Relaxed structures from a DFT study of these cases:
- an In vacancy with added H near the interface of amorphous Al2O3 on amorphous In3GaZn2O8
- an In vacancy near the interface of amorphous Al2O3 on amorphous In3GaZn2O8

They can include metastable forms and reference structures, such as a clean host or a free molecule. Learned potentials proposed many of the starting structures, and made any amorphous part.

A periodic cell (Al52Ga10HIn29O158Zn20, charge +1, net moment 1 μB), relaxed in r2SCAN:
270
Lattice="11 0 0 0 11 0 0 0 26.1985" pbc="T T T"
O 0.347 10.133 0.214
In 8.3 3.51 0.313
O 7.514 9.455 0.265
In 2.522 3.762 0.618
O 5.568 7.116 0.648
Zn 6.877 0.214 0.822
Zn 3.548 0.383 0.771
O 9.228 5.192 1.024
Ga 5.718 5.223 1.076
In 3.485 7.46 1.117
In 9.388 9.175 1.099
O 5.931 3.179 1.175
O 1.335 7.78 1.198
O 3.833 5.218 1.443
In 0.079 6.085 1.414
Zn 0.033 2.474 1.591
O 9.162 2.277 1.725
O 3.256 9.722 1.749
O 3.266 2.068 1.936
Zn 1.315 9.757 1.968
O 1.022 4.005 2.296
O 9.381 7.54 2.427
O 5.839 0.135 2.465
O 0.834 0.844 2.606
O 8.828 10.589 2.573
Zn 8.427 5.755 2.696
In 5.291 2.144 2.833
O 6.499 5.617 2.806
O 3.924 7.297 3.195
Zn 4.051 5.202 3.43
Ga 10.296 0.149 3.531
Ga 2.319 1.581 3.492
Zn 8.832 2.78 3.522
O 0.525 6.551 3.629
O 0.2 9.485 3.635
In 4.238 9.506 3.581
O 7.126 2.023 3.985
O 9.399 4.545 4.05
Ga 10.146 7.778 4.113
In 7.239 10.718 4.122
O 3.607 0.466 4.293
O 4.66 3.559 4.264
In 0.601 4.478 4.323
Zn 2.276 7.161 4.293
O 6.088 8.985 4.294
In 6.342 6.923 4.559
O 10.001 1.552 4.662
O 2.593 5.316 4.845
O 1.73 2.599 4.926
O 8.479 7.144 5.026
O 2.85 8.797 5.213
Zn 1.085 9.545 5.405
O 8.849 10.152 5.496
In 6.302 2.965 5.662
O 6.794 5.057 5.787
O 10.792 8.119 5.897
Zn 4.397 0.521 6.056
O 6.51 0.591 6.093
In 8.92 5.093 6.068
In 3.127 3.872 6.167
O 4.999 6.954 6.192
In 8.953 1.039 6.407
O 0.081 4.849 6.362
Zn 1.07 1.649 6.527
O 4.524 2.384 6.654
O 8.139 3.057 6.816
In 8.825 8.44 6.819
O 0.971 10.751 6.879
Zn 0.367 6.615 7.073
In 3.806 8.318 7.102
Zn 5.714 5.602 7.332
O 10.458 2.177 7.505
O 4.333 10.316 7.581
O 9.374 6.493 7.674
O 2.08 2.818 7.769
O 1.694 7.862 7.894
O 7.109 8.729 7.918
O 4.097 4.729 8.028
In 6.433 10.76 8.092
Ga 0.844 9.573 8.261
O 8.403 0.574 8.396
In 4.027 2.541 8.715
In 7.938 2.705 8.898
O 10.097 9.258 8.855
O 6.037 1.82 8.982
O 6.855 5.216 8.952
In 0.45 3.239 9.127
O 4.325 7.965 9.177
Zn 8.848 5.71 9.34
O 9.474 3.921 9.725
In 6.443 8.046 9.812
O 3.436 0.99 9.937
Zn 2.011 7.666 9.899
O 1.784 9.702 9.863
O 0.03 1.309 9.951
In 4.014 5.385 10.037
In 3.987 9.991 9.953
O 6.135 5.883 10.076
In 9.357 0.13 10.199
O 6.114 10.106 10.182
O 1.904 4.07 10.36
O 8.387 7.29 10.447
Ga 10.02 8.171 10.405
Zn 1.664 0.56 10.595
O 0.267 6.888 10.581
O 4.516 3.405 10.673
O 8.029 1.711 10.894
Zn 5.913 1.78 10.937
O 2.933 6.65 11.195
O 9.908 9.635 11.58
Ga 2.983 3.022 11.68
In 9.152 3.018 12.017
In 1.3 5.517 11.972
O 3.771 9.797 12.063
O 1.997 1.577 12.184
Zn 7.845 6.518 12.2
O 10.863 3.994 12.443
O 6.181 7.699 12.511
O 7.942 4.671 12.565
O 5.291 1.46 12.688
H 5.245 7.466 12.679
O 2.904 4.349 12.895
Zn 5.205 10.564 12.971
O 10.021 1.397 13.254
Ga 9.985 9.104 13.373
O 8.701 7.767 13.468
Ga 0.864 1.388 13.597
In 2.589 9.078 13.55
O 0.628 8.291 13.738
Zn 4.05 5.37 13.975
O 3.672 7.32 14.042
O 0.829 5.667 14.096
Ga 5.799 2.364 14.172
O 5.688 4.196 14.213
Al 10.971 4.175 14.197
O 7.672 2.534 14.339
Al 7.555 4.363 14.264
O 1.434 10.832 14.355
In 6.987 8.29 14.524
O 6.231 10.255 14.539
O 0.905 2.808 14.766
O 9.504 10.047 14.876
O 9.411 4.518 14.982
Al 0.691 7.079 15.048
In 9.103 1.163 15.186
O 7.321 5.821 15.369
O 3.044 9.283 15.653
O 5.213 1.59 15.788
O 10.153 7.274 15.915
Al 3.652 7.57 15.906
O 4.05 5.718 16.035
Al 8.996 5.939 16.018
O 5.603 7.641 15.992
Al 6.069 0.026 16.14
Al 1.79 10.46 16.09
O 1.916 6.837 16.244
Al 9.717 9.002 16.327
O 2.926 3.449 16.413
Al 5.773 5.804 16.435
Al 1.231 2.601 16.553
O 8.024 8.55 16.58
O 7.714 0.447 16.676
O 10.341 2.029 16.703
Al 2.402 5.133 16.697
O 2.002 1.033 16.812
Al 4.501 2.842 16.918
O 0.31 9.674 16.887
O 0.568 4.285 17.057
O 5.766 4.111 17.204
O 5.467 9.864 17.338
Al 9.778 3.536 17.465
Al 6.528 8.292 17.48
O 8.873 5.105 17.555
O 8.037 2.838 17.874
O 3.856 7.749 17.883
O 6.626 6.378 17.983
Al 7.258 4.401 18.153
O 2.601 10.219 18.242
Al 7.874 1.164 18.302
O 4.213 1.928 18.384
Al 4.101 9.401 18.359
O 2.507 5.286 18.459
Al 0.845 9.592 18.626
Al 2.528 1.062 18.657
O 1.398 2.517 18.734
Al 2.692 6.948 18.938
Al 1.079 4.345 19.08
O 6.464 0.558 19.193
O 1.302 7.973 19.154
O 6.802 8.555 19.234
O 10.131 9.067 19.229
O 9.302 0.822 19.317
O 10.185 3.46 19.254
O 0.766 0.166 19.547
Al 10.866 1.799 19.52
O 0.006 5.722 19.5
Al 7.192 6.822 19.689
Al 5.045 1.517 19.928
O 7.485 4.717 19.904
Al 10.65 7.427 19.913
Al 9.405 5.031 20.026
O 8.896 6.808 20.057
O 4.528 9.367 20.158
Al 6.37 9.988 20.317
Al 9.461 10.312 20.251
O 3.335 0.876 20.383
O 3.416 6.782 20.537
O 5.854 2.844 20.922
O 1.836 4.269 20.869
O 5.91 6.401 20.866
O 7.965 10.183 21.098
O 0.424 1.878 21.259
Al 6.085 4.652 21.306
Al 4.795 7.768 21.297
Al 0.933 0.165 21.437
O 5.541 0.368 21.415
Al 3.77 10.49 21.489
Al 2.92 5.479 21.605
O 0.134 7.429 21.633
O 2.068 9.819 21.566
O 9.747 4.667 21.737
O 10.399 10.372 21.731
O 6.15 8.767 21.979
Al 1.365 3.069 22.074
O 4.338 4.572 22.198
Al 6.398 1.724 22.254
Al 1.689 8.141 22.4
Al 0.125 5.76 22.559
O 3.612 8.254 22.599
O 8.094 2.151 22.698
Al 7.557 9.496 22.671
O 7.132 4.782 22.824
O 1.902 6.297 22.781
Al 8.694 3.881 22.917
O 2.758 2.38 22.978
O 0.675 4.048 23.307
O 3.941 10.886 23.324
Al 10.46 9.985 23.438
O 0.966 0.408 23.451
Al 4.1 3.402 23.516
O 8.99 8.858 23.492
O 5.548 2.376 23.686
O 7.013 10.964 23.655
Al 2.608 0.852 23.883
O 0.742 8.793 23.885
O 10.114 5.957 23.991
O 4.997 6.39 24.113
Al 8.319 1.209 24.236
Al 6.544 5.708 24.246
Al 4.107 7.845 24.223
Al 5.355 10.73 24.384
Al 9.286 7.374 24.489
O 9.774 0.28 24.573
O 9.271 3.504 24.565
O 7.567 7.058 24.85
O 5.344 9.032 24.845
Al 10.972 4.071 24.905
O 3.975 3.394 25.298
Al 0.459 0.699 25.352
O 2.793 8.025 25.372
O 2.288 0.737 25.572
Al 5.646 2.585 25.608
O 6.561 4.552 25.59
O 7.416 1.753 25.664
Al 1.004 8.442 25.655
O 5.142 0.74 25.84
O 0.345 2.442 25.825
Al 6.533 8.154 25.834
O 10.238 7.833 25.894
O 1.02 5.026 25.99

A periodic cell (Al52Ga10HIn29O158Zn20, charge -2), relaxed in r2SCAN:
270
Lattice="11 0 0 0 11 0 0 0 26.1985" pbc="T T T"
O 7.548 9.477 0.236
O 0.34 10.068 0.205
In 8.242 3.526 0.395
In 2.563 3.765 0.64
O 5.554 7.174 0.621
Zn 6.944 0.235 0.827
Zn 3.59 0.356 0.778
O 9.222 5.194 1.02
Ga 5.74 5.282 1.05
O 5.972 3.193 1.137
In 3.478 7.475 1.108
In 9.395 9.104 1.096
O 1.317 7.73 1.154
O 3.86 5.238 1.407
In 0.094 6.026 1.438
Zn 0.052 2.445 1.627
O 9.183 2.267 1.724
O 3.271 9.69 1.747
O 3.283 2.058 1.9
Zn 1.335 9.719 1.97
O 1.036 4.014 2.269
O 5.854 0.127 2.428
O 9.445 7.501 2.431
O 0.868 0.818 2.559
O 8.851 10.531 2.571
Zn 8.463 5.733 2.742
In 5.34 2.132 2.8
O 6.53 5.654 2.753
O 3.927 7.282 3.166
Zn 4.142 5.212 3.426
Ga 10.331 0.113 3.499
Ga 2.341 1.582 3.482
Zn 8.87 2.748 3.561
O 0.562 6.535 3.631
O 0.246 9.463 3.64
In 4.272 9.481 3.6
O 7.162 1.988 3.947
O 9.446 4.525 4.039
O 4.743 3.554 4.168
Ga 10.174 7.752 4.162
O 6.153 8.943 4.204
In 7.261 10.731 4.192
O 3.568 0.421 4.268
In 0.656 4.457 4.341
Zn 2.303 7.15 4.304
O 10.033 1.502 4.609
In 6.426 6.905 4.606
O 2.67 5.319 4.821
O 1.77 2.617 4.889
O 8.53 7.16 5.042
O 2.933 8.745 5.223
Zn 1.163 9.51 5.417
In 6.314 2.918 5.65
O 8.808 10.18 5.629
O 6.847 5.03 5.712
O 10.819 8.142 5.92
O 6.323 0.544 5.993
Zn 4.295 0.599 6.067
In 8.96 5.013 6.107
In 3.135 4.036 6.301
O 0.128 4.908 6.319
O 5.153 6.955 6.283
In 9.197 1.065 6.512
Zn 1.229 1.639 6.554
O 4.492 2.48 6.615
O 8.161 2.974 6.728
O 1.174 10.703 6.882
In 8.844 8.45 6.956
Zn 0.37 6.629 7.118
In 3.888 8.28 7.153
Zn 5.875 5.54 7.399
O 10.648 2.049 7.513
O 4.291 10.335 7.549
O 9.366 6.459 7.675
O 2.125 2.921 7.757
O 1.776 7.82 7.881
In 6.432 10.798 8.021
O 4.164 4.83 8.144
O 7.185 8.801 8.189
Ga 0.94 9.524 8.26
O 8.374 0.596 8.405
In 4.014 2.68 8.757
O 10.179 9.207 8.805
O 5.96 1.809 8.852
In 7.8 2.826 8.863
O 6.881 4.826 8.895
In 0.386 3.077 9.124
O 4.324 8.112 9.248
Zn 8.607 5.669 9.305
O 9.467 3.9 9.719
Zn 2.337 7.503 9.848
In 3.907 10.162 9.775
O 3.249 1.116 9.916
O 1.786 9.731 9.89
In 9.261 0.079 10.211
In 4.782 5.369 10.239
O 5.968 10.425 10.162
In 6.557 8.327 10.271
O 10.818 1.4 10.405
O 1.843 3.743 10.418
O 8.568 7.241 10.447
Ga 10.191 8.085 10.361
O 0.54 6.927 10.602
Zn 1.506 0.562 10.654
O 4.649 3.317 10.745
Zn 5.947 1.601 10.866
O 7.96 1.687 10.89
O 3.14 6.326 11.081
O 6.128 6.521 11.22
O 9.927 9.54 11.554
Ga 3.039 2.866 11.651
In 9.31 2.941 11.837
In 1.442 5.349 11.867
H 4.183 8.569 11.992
O 3.841 9.487 12.021
Zn 7.881 6.349 12.122
O 2.137 1.376 12.301
O 6.719 8.935 12.369
O 10.899 3.996 12.48
O 5.258 1.311 12.665
O 8.093 4.519 12.651
Zn 5.682 10.459 12.728
O 2.936 4.171 12.925
O 10.041 1.404 13.318
Ga 9.909 8.912 13.309
Ga 0.884 1.369 13.61
O 8.731 7.468 13.565
In 2.54 9.154 13.639
Zn 4.036 5.39 13.845
O 0.613 8.274 13.771
O 3.579 7.341 14.03
Ga 5.733 2.244 14.147
O 5.645 4.098 14.141
O 0.925 5.607 14.119
Al 0.01 4.15 14.219
Al 7.483 4.219 14.258
In 7.041 8.432 14.414
O 1.426 10.815 14.436
O 7.593 2.433 14.474
O 6.223 10.329 14.655
O 0.952 2.78 14.782
O 9.438 9.931 14.799
Al 0.733 7.027 15.035
In 9.102 1.101 15.183
O 9.544 4.387 15.238
O 7.33 5.639 15.402
O 3.071 9.287 15.719
O 5.197 1.589 15.851
O 10.209 7.226 15.936
Al 3.673 7.558 15.87
O 5.652 7.628 15.911
O 4.065 5.714 15.971
Al 8.989 5.94 16.014
Al 6.085 0.057 16.21
Al 1.811 10.454 16.153
O 1.939 6.848 16.276
Al 9.74 8.95 16.275
O 2.947 3.441 16.428
Al 5.779 5.793 16.388
Al 1.264 2.588 16.551
O 8.07 8.469 16.585
O 7.764 0.401 16.728
O 10.385 1.988 16.723
Al 2.431 5.13 16.666
O 2.043 1.032 16.847
Al 4.511 2.847 16.938
O 0.296 9.682 16.892
O 0.627 4.284 17.056
O 5.738 4.128 17.233
Al 9.793 3.59 17.276
Al 6.543 8.274 17.433
O 5.486 9.849 17.37
O 8.896 5.171 17.624
O 8.048 2.873 17.783
O 3.891 7.724 17.879
O 6.61 6.388 17.958
Al 7.263 4.423 18.114
Al 7.904 1.216 18.287
Al 4.102 9.38 18.337
O 2.604 10.213 18.262
O 4.22 1.948 18.423
O 2.541 5.277 18.445
Al 0.837 9.599 18.626
Al 2.548 1.076 18.671
O 1.432 2.527 18.751
Al 2.692 6.941 18.91
Al 1.074 4.352 19.011
O 10.202 3.48 19.142
O 1.312 7.984 19.144
O 6.482 0.606 19.172
O 6.809 8.556 19.212
O 10.139 9.085 19.244
O 9.303 0.865 19.329
O 0.036 5.749 19.448
O 0.758 0.181 19.528
Al 10.866 1.836 19.462
Al 7.19 6.825 19.657
O 7.466 4.72 19.873
Al 9.416 5.029 19.881
Al 10.644 7.434 19.881
Al 5.064 1.541 19.951
O 8.899 6.807 20.014
O 4.532 9.371 20.144
Al 9.465 10.346 20.234
Al 6.375 10.009 20.257
O 3.323 0.893 20.407
O 3.4 6.797 20.533
O 1.818 4.295 20.874
O 5.911 6.411 20.851
O 5.874 2.845 20.961
O 7.959 10.203 21.059
O 0.42 1.893 21.23
Al 6.12 4.654 21.289
Al 4.801 7.78 21.28
Al 0.938 0.185 21.402
O 5.552 0.374 21.382
O 2.062 9.825 21.546
Al 3.777 10.495 21.47
O 9.795 4.646 21.598
Al 2.908 5.493 21.602
O 0.116 7.446 21.606
O 10.396 10.407 21.717
O 6.146 8.784 21.985
Al 1.338 3.089 22.056
O 4.333 4.591 22.195
Al 6.473 1.696 22.287
Al 1.672 8.149 22.371
Al 0.069 5.759 22.481
O 3.596 8.261 22.582
Al 7.534 9.578 22.648
O 8.138 2.286 22.678
O 7.151 4.855 22.818
O 1.848 6.292 22.773
Al 8.787 4.084 22.942
O 2.729 2.413 22.997
O 0.593 4.031 23.307
O 3.954 10.913 23.291
O 0.978 0.41 23.433
Al 10.442 10.017 23.417
Al 4.109 3.408 23.497
O 8.961 8.915 23.47
O 7.007 0.086 23.568
O 5.556 2.39 23.68
O 9.802 5.901 23.753
Al 2.614 0.855 23.866
O 0.716 8.797 23.855
O 4.968 6.426 24.104
Al 6.522 5.761 24.226
Al 4.107 7.897 24.21
Al 8.498 1.489 24.252
Al 5.383 10.797 24.346
Al 9.223 7.391 24.409
O 9.801 0.325 24.567
O 9.303 3.368 24.586
O 7.522 7.121 24.827
O 5.346 9.094 24.818
Al 0.038 3.851 24.946
O 3.982 3.397 25.284
O 2.783 8.045 25.349
Al 0.501 0.61 25.363
O 2.323 0.63 25.55
Al 5.654 2.58 25.589
O 6.577 4.616 25.575
Al 0.984 8.406 25.623
O 7.434 1.783 25.655
O 5.158 0.761 25.825
O 10.225 7.773 25.805
Al 6.52 8.214 25.82
O 0.414 2.334 25.856
O 0.988 4.952 25.956

A periodic cell (Al52Ga10HIn29O158Zn20, charge -2), relaxed in r2SCAN:
270
Lattice="11 0 0 0 11 0 0 0 26.1985" pbc="T T T"
O 7.546 9.478 0.232
O 0.334 10.067 0.199
In 8.234 3.525 0.403
O 5.542 7.174 0.619
In 2.555 3.757 0.651
Zn 6.963 0.24 0.838
Zn 3.591 0.35 0.778
O 9.213 5.192 1.021
O 5.963 3.187 1.141
Ga 5.731 5.281 1.054
In 3.466 7.469 1.114
In 9.396 9.105 1.088
O 1.31 7.729 1.15
O 3.851 5.232 1.413
In 0.086 6.021 1.435
Zn 0.046 2.423 1.636
O 9.176 2.26 1.721
O 3.266 9.686 1.746
O 3.276 2.046 1.905
Zn 1.331 9.729 1.963
O 1.031 3.994 2.269
O 5.845 0.114 2.422
O 9.447 7.493 2.408
O 0.865 0.802 2.568
O 8.84 10.538 2.551
Zn 8.453 5.731 2.748
In 5.326 2.12 2.798
O 6.52 5.652 2.75
O 3.924 7.276 3.168
Zn 4.138 5.205 3.434
Ga 10.309 0.098 3.514
Ga 2.336 1.569 3.491
Zn 8.866 2.75 3.558
O 0.568 6.519 3.614
O 0.234 9.45 3.617
In 4.268 9.479 3.597
O 7.157 1.976 3.928
O 9.442 4.524 4.037
Ga 10.182 7.738 4.13
O 4.732 3.54 4.174
O 6.143 8.938 4.218
In 7.248 10.727 4.183
O 3.577 0.421 4.277
In 0.65 4.444 4.34
Zn 2.304 7.136 4.309
O 10.056 1.522 4.593
In 6.408 6.898 4.614
O 2.663 5.304 4.827
O 1.779 2.612 4.898
O 8.528 7.158 5.008
O 2.921 8.748 5.21
Zn 1.155 9.512 5.392
In 6.319 2.914 5.63
O 8.857 10.197 5.551
O 6.85 5.025 5.68
O 10.831 8.128 5.884
O 6.329 0.536 5.996
Zn 4.301 0.58 6.086
In 8.952 5.002 6.115
In 3.141 4.013 6.3
O 0.124 4.895 6.314
O 5.08 6.895 6.256
In 9.215 1.059 6.489
Zn 1.213 1.651 6.559
O 4.519 2.472 6.634
O 8.171 2.946 6.683
O 1.123 10.713 6.848
In 8.863 8.447 6.868
Zn 0.379 6.621 7.103
In 3.871 8.283 7.135
Zn 5.868 5.521 7.388
O 10.633 2.066 7.526
O 4.288 10.321 7.578
O 9.399 6.481 7.653
O 2.14 2.9 7.769
O 1.749 7.834 7.871
O 7.116 8.743 7.949
In 6.418 10.782 8.029
O 4.165 4.808 8.162
Ga 0.917 9.547 8.236
O 8.367 0.581 8.371
O 7.023 4.792 8.727
In 4.035 2.635 8.764
In 7.825 2.812 8.824
O 10.144 9.241 8.777
O 5.973 1.765 8.935
In 0.414 3.059 9.147
O 4.326 8.035 9.203
Zn 8.68 5.651 9.279
O 9.497 3.887 9.741
O 3.287 1.067 9.897
Zn 2.178 7.608 9.881
In 6.456 8.137 9.918
O 1.776 9.691 9.863
In 3.953 10.095 9.919
In 9.287 0.124 10.175
In 4.502 5.427 10.229
O 6.085 10.208 10.155
Ga 10.092 8.13 10.331
O 10.9 1.357 10.383
O 1.841 3.855 10.408
O 8.469 7.277 10.372
O 0.394 6.928 10.594
Zn 1.592 0.51 10.71
O 4.603 3.367 10.747
Zn 5.963 1.703 10.924
O 7.982 1.72 10.867
O 6.081 6.428 11.025
O 2.995 6.481 11.138
O 9.857 9.574 11.538
Ga 2.994 2.957 11.658
In 9.274 2.994 11.844
In 1.353 5.416 11.895
O 3.659 9.881 12.026
Zn 7.778 6.397 12.06
O 2.104 1.494 12.299
O 10.887 3.993 12.498
H 5.304 7.98 12.602
O 6.098 8.54 12.633
O 5.354 1.338 12.688
O 8.081 4.599 12.659
O 2.919 4.274 12.911
Zn 5.333 10.408 12.866
O 10.01 1.433 13.31
Ga 9.925 8.975 13.302
O 8.63 7.628 13.437
In 2.557 9.117 13.524
Ga 0.857 1.396 13.598
O 0.603 8.28 13.744
Zn 4.05 5.399 13.884
O 3.618 7.337 14.036
O 0.87 5.633 14.124
Ga 5.775 2.288 14.16
O 5.667 4.145 14.176
Al 10.988 4.159 14.235
Al 7.518 4.28 14.283
O 1.361 10.819 14.382
O 7.62 2.495 14.498
In 7.056 8.442 14.548
O 6.284 10.375 14.629
O 0.93 2.795 14.796
O 9.425 9.95 14.814
Al 0.713 7.059 15.032
In 9.098 1.125 15.184
O 9.505 4.412 15.225
O 7.336 5.712 15.421
O 3.04 9.297 15.663
O 5.205 1.61 15.847
O 10.167 7.254 15.907
Al 3.652 7.582 15.87
O 4.054 5.733 16.002
O 5.633 7.647 15.965
Al 8.994 5.938 16.057
Al 1.778 10.468 16.071
Al 6.09 0.078 16.204
O 1.918 6.857 16.267
Al 9.731 8.981 16.293
O 2.938 3.453 16.433
Al 5.77 5.812 16.413
Al 1.255 2.591 16.56
O 8.055 8.51 16.624
O 7.763 0.422 16.733
O 10.373 1.996 16.736
Al 2.418 5.143 16.673
O 2.034 1.023 16.826
Al 4.507 2.861 16.937
O 0.297 9.689 16.882
O 0.608 4.293 17.062
O 5.739 4.141 17.239
Al 9.785 3.581 17.321
O 5.479 9.871 17.367
Al 6.524 8.288 17.475
O 8.895 5.17 17.65
O 8.04 2.882 17.814
O 3.871 7.75 17.883
O 6.61 6.395 17.984
Al 7.251 4.431 18.14
Al 7.897 1.22 18.301
Al 4.099 9.402 18.349
O 2.607 10.229 18.286
O 4.219 1.956 18.418
O 2.528 5.292 18.449
Al 0.845 9.613 18.616
Al 2.548 1.077 18.659
O 1.426 2.527 18.736
Al 2.686 6.956 18.918
Al 1.069 4.359 19.021
O 1.304 7.995 19.144
O 6.475 0.61 19.18
O 10.205 3.483 19.164
O 6.796 8.564 19.238
O 10.132 9.092 19.229
O 9.298 0.871 19.336
O 0.747 0.184 19.533
Al 10.866 1.834 19.471
O 0.028 5.759 19.45
Al 7.186 6.831 19.684
O 7.463 4.734 19.894
Al 9.413 5.041 19.897
Al 10.643 7.447 19.884
Al 5.058 1.553 19.954
O 8.896 6.82 20.026
O 4.529 9.383 20.154
Al 9.466 10.348 20.235
Al 6.368 10.021 20.281
O 3.321 0.909 20.406
O 3.397 6.804 20.537
O 1.814 4.296 20.873
O 5.904 6.419 20.87
O 5.87 2.855 20.962
O 7.961 10.211 21.066
O 0.422 1.897 21.233
Al 6.111 4.661 21.307
Al 4.794 7.791 21.292
Al 0.935 0.188 21.409
O 5.547 0.388 21.389
O 2.064 9.832 21.547
Al 3.772 10.512 21.471
O 9.795 4.652 21.605
Al 2.903 5.498 21.605
O 0.116 7.454 21.607
O 10.396 10.403 21.718
O 6.142 8.799 21.99
Al 1.335 3.093 22.062
O 4.326 4.594 22.199
Al 6.47 1.707 22.293
Al 1.671 8.155 22.376
Al 0.064 5.765 22.487
O 3.589 8.26 22.59
O 8.135 2.296 22.682
Al 7.533 9.586 22.656
O 7.147 4.861 22.828
O 1.842 6.294 22.775
O 2.725 2.417 23.001
Al 8.787 4.098 22.955
O 0.589 4.035 23.312
O 3.952 10.918 23.292
O 0.977 0.415 23.431
Al 10.438 10.016 23.419
Al 4.103 3.414 23.506
O 8.957 8.915 23.472
O 7.003 0.092 23.572
O 5.552 2.401 23.683
O 9.786 5.901 23.751
Al 2.613 0.858 23.87
O 0.716 8.802 23.855
O 4.96 6.423 24.103
Al 6.515 5.763 24.236
Al 4.103 7.896 24.217
Al 8.498 1.497 24.255
Al 9.212 7.391 24.412
Al 5.381 10.797 24.35
O 9.798 0.327 24.563
O 9.302 3.368 24.592
O 7.513 7.123 24.832
O 5.341 9.094 24.819
Al 0.037 3.844 24.954
O 3.973 3.396 25.291
Al 0.499 0.608 25.362
O 2.778 8.042 25.351
O 2.321 0.624 25.552
Al 5.647 2.579 25.594
O 6.568 4.616 25.582
Al 0.981 8.404 25.623
O 7.43 1.784 25.657
O 5.153 0.763 25.824
O 10.223 7.772 25.797
Al 6.512 8.217 25.827
O 0.414 2.328 25.86
O 0.984 4.949 25.958
